Relaxed structures: P-6m2 WN(0001) on I4/mmm Sr4P2O(001)

10 cells of WN(0001) on 3 of Sr4P2O(001), with [10-10] along [010]; the film is strained by +1.1% and −2.7% in the plane and +0.7% along its normal. The learned potential PET-MAD placed the film on the substrate, for up to three pairs of terminations. DFT then relaxed up to 6 Å on each side of the interface, with the rest of the substrate held and the rest of the film rigid, and the same atoms of each slab alone.

The interface (40 N, 9 O, 18 P, 36 Sr and 40 W atoms), relaxed in r2SCAN+rVV10:
143
Lattice="4.796 0 0 0 14.3879 0 0 0 48" pbc="T T F"
Sr 0.003 0.01 7.06
Sr 0.003 4.806 7.06
Sr 0.003 9.601 7.06
P 2.391 2.393 7.626
P 2.391 7.189 7.626
P 2.391 11.985 7.626
O 4.795 -0.001 9.652
O 4.795 4.795 9.652
O 4.795 9.591 9.652
Sr 2.397 0 9.769
Sr 4.793 2.398 9.772
Sr 2.397 4.796 9.769
Sr 4.793 7.194 9.772
Sr 2.397 9.592 9.769
Sr 4.793 11.99 9.772
P 2.398 2.398 11.98
P 2.398 7.194 11.98
P 2.398 11.99 11.98
Sr 0 0 12.616
Sr 0 4.796 12.616
Sr 0 9.592 12.616
Sr 2.398 2.398 15.008
Sr 2.398 7.194 15.008
Sr 2.398 11.99 15.008
P 0 0 15.644
P 0 4.796 15.644
P 0 9.592 15.644
Sr 2.398 0 17.799
Sr 0 2.398 17.799
O 2.398 2.398 17.799
Sr 2.398 4.796 17.799
Sr 0 7.194 17.799
O 2.398 7.194 17.799
Sr 2.398 9.592 17.799
Sr 0 11.99 17.799
O 2.398 11.99 17.799
P 0 0 19.954
P 0 4.796 19.954
P 0 9.592 19.954
Sr 2.398 2.398 20.59
Sr 2.398 7.194 20.59
Sr 2.398 11.99 20.59
Sr 0 0 22.982
Sr 0 4.796 22.982
Sr 0 9.592 22.982
P 2.398 2.398 23.618
P 2.398 7.194 23.618
P 2.398 11.99 23.618
O 0.002 0.005 25.43
O 0.004 4.797 25.433
O 4.755 9.596 25.413
Sr 2.402 -0.001 25.781
Sr 2.404 4.797 25.793
Sr 4.793 7.203 25.766
Sr 2.354 9.595 25.76
Sr 4.788 11.989 25.772
Sr 0.018 2.401 25.862
P 2.439 2.383 27.8
P 2.404 7.184 27.758
P 2.384 12.016 27.758
Sr 0.01 5.207 29.122
Sr 4.061 9.632 29.093
Sr 0.01 14.09 29.113
N 0.777 1.018 31.106
N 3.175 2.458 31.113
N 0.777 3.897 31.108
N 3.177 5.335 31.103
N 0.77 6.768 31.091
N 3.182 8.226 31.109
N 0.773 9.651 31.109
N 3.183 11.076 31.107
N 0.771 12.535 31.09
N 3.178 13.969 31.101
W 3.945 1.026 32.303
W 1.554 2.458 32.276
W 3.945 3.89 32.304
W 1.558 5.338 32.306
W 3.947 6.778 32.301
W 1.554 8.208 32.282
W 3.951 9.652 32.347
W 1.554 11.095 32.28
W 3.948 12.525 32.298
W 1.558 13.966 32.304
N 0.756 1.02 33.765
N 3.15 2.458 33.771
N 0.756 3.895 33.766
N 3.157 5.333 33.769
N 0.755 6.773 33.76
N 3.15 8.21 33.771
N 0.766 9.652 33.77
N 3.15 11.095 33.77
N 0.755 12.531 33.759
N 3.157 13.97 33.768
W 3.945 1.019 35.184
W 1.544 2.458 35.176
W 3.945 3.897 35.184
W 1.546 5.335 35.182
W 3.945 6.773 35.182
W 1.545 8.211 35.18
W 3.945 9.653 35.193
W 1.545 11.093 35.179
W 3.945 12.531 35.181
W 1.545 13.97 35.181
N 0.77 1.019 36.614
N 3.168 2.458 36.614
N 0.77 3.897 36.614
N 3.168 5.336 36.614
N 0.77 6.775 36.614
N 3.168 8.213 36.614
N 0.77 9.652 36.614
N 3.168 11.091 36.614
N 0.77 12.53 36.614
N 3.168 13.969 36.614
W 3.962 1.022 38.069
W 1.564 2.46 38.069
W 3.962 3.899 38.069
W 1.564 5.338 38.069
W 3.962 6.777 38.069
W 1.564 8.215 38.069
W 3.962 9.654 38.069
W 1.564 11.093 38.069
W 3.962 12.532 38.069
W 1.564 13.971 38.069
N 0.777 1.021 39.456
N 3.175 2.46 39.456
N 0.777 3.898 39.456
N 3.175 5.337 39.456
N 0.777 6.776 39.456
N 3.175 8.215 39.456
N 0.777 9.654 39.456
N 3.175 11.092 39.456
N 0.777 12.531 39.456
N 3.175 13.97 39.456
W 3.948 1.023 40.888
W 1.55 2.462 40.888
W 3.948 3.9 40.888
W 1.55 5.339 40.888
W 3.948 6.778 40.888
W 1.55 8.217 40.888
W 3.948 9.656 40.888
W 1.55 11.094 40.888
W 3.948 12.533 40.888
W 1.55 13.972 40.888

The strained slab of P-6m2 WN(0001) alone (40 N and 40 W atoms), relaxed in r2SCAN+rVV10:
80
Lattice="4.796 0 0 0 14.3879 0 0 0 23.04" pbc="T T F"
N 0.763 1.025 6.647
N 3.161 2.464 6.647
N 0.763 3.903 6.647
N 3.161 5.342 6.647
N 0.763 6.78 6.647
N 3.161 8.219 6.647
N 0.763 9.658 6.647
N 3.161 11.097 6.647
N 0.763 12.536 6.647
N 3.161 13.975 6.647
W 3.918 1.025 7.778
W 1.52 2.464 7.778
W 3.918 3.903 7.778
W 1.52 5.341 7.778
W 3.918 6.78 7.778
W 1.52 8.219 7.778
W 3.918 9.658 7.778
W 1.52 11.097 7.778
W 3.918 12.535 7.778
W 1.52 13.974 7.778
N 0.713 1.025 9.3
N 3.111 2.464 9.3
N 0.713 3.903 9.3
N 3.111 5.342 9.3
N 0.713 6.78 9.3
N 3.111 8.219 9.3
N 0.713 9.658 9.3
N 3.111 11.097 9.3
N 0.713 12.535 9.3
N 3.111 13.974 9.3
W 3.906 1.025 10.691
W 1.509 2.464 10.691
W 3.906 3.903 10.691
W 1.509 5.342 10.691
W 3.906 6.78 10.691
W 1.509 8.219 10.691
W 3.906 9.658 10.691
W 1.509 11.097 10.691
W 3.906 12.536 10.691
W 1.509 13.974 10.691
N 0.734 1.025 12.125
N 3.131 2.464 12.125
N 0.734 3.903 12.125
N 3.131 5.342 12.125
N 0.734 6.781 12.125
N 3.131 8.219 12.125
N 0.734 9.658 12.125
N 3.131 11.097 12.125
N 0.734 12.536 12.125
N 3.131 13.975 12.125
W 3.926 1.028 13.58
W 1.528 2.466 13.58
W 3.926 3.905 13.58
W 1.528 5.344 13.58
W 3.926 6.783 13.58
W 1.528 8.221 13.58
W 3.926 9.66 13.58
W 1.528 11.099 13.58
W 3.926 12.538 13.58
W 1.528 13.977 13.58
N 0.741 1.027 14.967
N 3.139 2.466 14.967
N 0.741 3.905 14.967
N 3.139 5.343 14.967
N 0.741 6.782 14.967
N 3.139 8.221 14.967
N 0.741 9.66 14.967
N 3.139 11.098 14.967
N 0.741 12.537 14.967
N 3.139 13.976 14.967
W 3.912 1.029 16.399
W 1.514 2.468 16.399
W 3.912 3.906 16.399
W 1.514 5.345 16.399
W 3.912 6.784 16.399
W 1.514 8.223 16.399
W 3.912 9.662 16.399
W 1.514 11.1 16.399
W 3.912 12.539 16.399
W 1.514 13.978 16.399

The interface (40 N, 9 O, 18 P, 36 Sr and 40 W atoms), relaxed in r2SCAN+rVV10:
143
Lattice="4.796 0 0 0 14.3879 0 0 0 48" pbc="T T F"
Sr 0.003 0.01 6.74
Sr 0.003 4.806 6.74
Sr 0.003 9.601 6.74
P 2.391 2.393 7.306
P 2.391 7.189 7.306
P 2.391 11.985 7.306
O 4.795 -0.001 9.333
O 4.795 4.795 9.333
O 4.795 9.591 9.333
Sr 2.397 0 9.45
Sr 2.397 4.796 9.45
Sr 2.397 9.592 9.45
Sr 4.793 2.398 9.453
Sr 4.793 7.194 9.453
Sr 4.793 11.99 9.453
P 2.398 2.398 11.66
P 2.398 7.194 11.66
P 2.398 11.99 11.66
Sr 0 0 12.297
Sr 0 4.796 12.297
Sr 0 9.592 12.297
Sr 2.398 2.398 14.688
Sr 2.398 7.194 14.688
Sr 2.398 11.99 14.688
P 0 0 15.325
P 0 4.796 15.325
P 0 9.592 15.325
Sr 2.398 0 17.479
Sr 0 2.398 17.479
O 2.398 2.398 17.479
Sr 2.398 4.796 17.479
Sr 0 7.194 17.479
O 2.398 7.194 17.479
Sr 2.398 9.592 17.479
Sr 0 11.99 17.479
O 2.398 11.99 17.479
P 0 0 19.634
P 0 4.796 19.634
P 0 9.592 19.634
Sr 2.398 2.398 20.27
Sr 2.398 7.194 20.27
Sr 2.398 11.99 20.27
Sr 0 0 22.662
Sr 0 4.796 22.662
Sr 0 9.592 22.662
P 2.398 2.398 23.298
P 2.398 7.194 23.298
P 2.398 11.99 23.298
O 4.795 -0.001 25.289
O 4.786 4.796 25.288
O 4.795 9.594 25.29
Sr 2.397 0.001 25.417
Sr 4.789 2.398 25.384
Sr 2.388 4.796 25.401
Sr 4.789 7.195 25.384
Sr 2.397 9.592 25.418
Sr 0.004 11.991 25.482
P 2.376 2.439 27.539
P 2.374 7.156 27.539
P 2.425 11.992 27.615
Sr 4.787 0.176 28.344
Sr 4.747 4.796 28.26
Sr 4.785 9.419 28.346
W 2.318 2.485 29.952
W 2.316 7.106 29.951
W 2.431 11.994 29.983
W 2.502 0.197 31.086
W 2.502 9.389 31.092
W 0.051 2.077 31.177
W 0.05 7.521 31.176
W 0.066 10.706 31.306
W 0.066 13.28 31.306
W 0.347 4.801 31.382
N 4.058 0.467 32.642
N 4.059 9.134 32.642
N 4.122 3.382 32.743
N 4.122 6.222 32.744
N 1.658 1.918 32.763
N 1.732 4.802 32.777
N 1.659 7.688 32.761
N 1.675 10.546 32.785
N 4.082 11.995 32.818
N 1.676 13.445 32.784
W 2.477 3.356 34.011
W 2.477 6.248 34.011
W 2.454 11.995 34.041
W 2.452 0.504 34.056
W 0.082 1.922 34.08
W 0.098 4.802 34.105
W 0.082 7.681 34.081
W 2.452 9.1 34.057
W 0.072 10.534 34.096
W 0.072 13.457 34.095
N 4.07 0.489 35.513
N 1.684 1.927 35.526
N 4.083 3.365 35.516
N 1.694 4.802 35.525
N 4.083 6.238 35.516
N 1.685 7.677 35.526
N 4.07 9.115 35.513
N 1.682 10.548 35.528
N 4.084 11.996 35.519
N 1.682 13.444 35.528
W 2.461 0.485 36.953
W 0.063 1.924 36.953
W 2.461 3.362 36.953
W 0.063 4.801 36.953
W 2.461 6.24 36.953
W 0.063 7.679 36.953
W 2.461 9.118 36.953
W 0.063 10.556 36.953
W 2.461 11.995 36.953
W 0.063 13.434 36.953
N 4.08 0.485 38.331
N 1.682 1.923 38.331
N 4.08 3.362 38.331
N 1.682 4.801 38.331
N 4.08 6.24 38.331
N 1.682 7.679 38.331
N 4.08 9.117 38.331
N 1.682 10.556 38.331
N 4.08 11.995 38.331
N 1.682 13.434 38.331
W 2.496 0.485 39.866
W 0.098 1.924 39.866
W 2.496 3.363 39.866
W 0.098 4.802 39.866
W 2.496 6.241 39.866
W 0.098 7.679 39.866
W 2.496 9.118 39.866
W 0.098 10.557 39.866
W 2.496 11.996 39.866
W 0.098 13.435 39.866
N 4.123 0.488 41.002
N 1.725 1.927 41.002
N 4.123 3.365 41.002
N 1.725 4.804 41.002
N 4.123 6.243 41.002
N 1.725 7.682 41.002
N 4.123 9.121 41.002
N 1.725 10.559 41.002
N 4.123 11.998 41.002
N 1.725 13.437 41.002

The strained slab of P-6m2 WN(0001) alone (40 N and 40 W atoms), relaxed in r2SCAN+rVV10:
80
Lattice="4.796 0 0 0 14.3879 0 0 0 23.04" pbc="T T F"
W 2.397 0.494 6.594
W 4.795 1.933 6.593
W 2.397 3.371 6.594
W 4.795 4.81 6.593
W 2.397 6.249 6.594
W 4.795 7.688 6.594
W 2.397 9.127 6.594
W 4.795 10.565 6.594
W 2.397 12.004 6.594
W 4.795 13.443 6.593
N 4.045 0.494 8.028
N 1.647 1.933 8.028
N 4.045 3.372 8.028
N 1.647 4.81 8.028
N 4.045 6.249 8.028
N 1.647 7.688 8.028
N 4.045 9.127 8.028
N 1.647 10.566 8.028
N 4.045 12.004 8.028
N 1.647 13.443 8.028
W 2.42 0.494 9.448
W 0.022 1.933 9.447
W 2.42 3.371 9.447
W 0.022 4.81 9.447
W 2.42 6.249 9.447
W 0.022 7.688 9.448
W 2.42 9.127 9.447
W 0.022 10.566 9.448
W 2.42 12.004 9.447
W 0.022 13.443 9.447
N 4.021 0.494 10.927
N 1.623 1.932 10.927
N 4.021 3.371 10.927
N 1.623 4.81 10.927
N 4.021 6.249 10.927
N 1.623 7.688 10.927
N 4.021 9.127 10.927
N 1.623 10.565 10.927
N 4.021 12.004 10.927
N 1.623 13.443 10.927
W 2.399 0.494 12.349
W 0.001 1.932 12.349
W 2.399 3.371 12.349
W 0.001 4.81 12.349
W 2.399 6.249 12.349
W 0.001 7.688 12.349
W 2.399 9.126 12.349
W 0.001 10.565 12.349
W 2.399 12.004 12.349
W 0.001 13.443 12.349
N 4.019 0.493 13.728
N 1.621 1.932 13.728
N 4.019 3.371 13.728
N 1.621 4.81 13.728
N 4.019 6.249 13.728
N 1.621 7.687 13.728
N 4.019 9.126 13.728
N 1.621 10.565 13.728
N 4.019 12.004 13.728
N 1.621 13.443 13.728
W 2.434 0.494 15.262
W 0.036 1.933 15.262
W 2.434 3.372 15.262
W 0.036 4.811 15.262
W 2.434 6.249 15.262
W 0.036 7.688 15.262
W 2.434 9.127 15.262
W 0.036 10.566 15.262
W 2.434 12.005 15.262
W 0.036 13.443 15.262
N 4.061 0.497 16.399
N 1.663 1.935 16.399
N 4.061 3.374 16.399
N 1.663 4.813 16.399
N 4.061 6.252 16.399
N 1.663 7.691 16.399
N 4.061 9.129 16.399
N 1.663 10.568 16.399
N 4.061 12.007 16.399
N 1.663 13.446 16.399
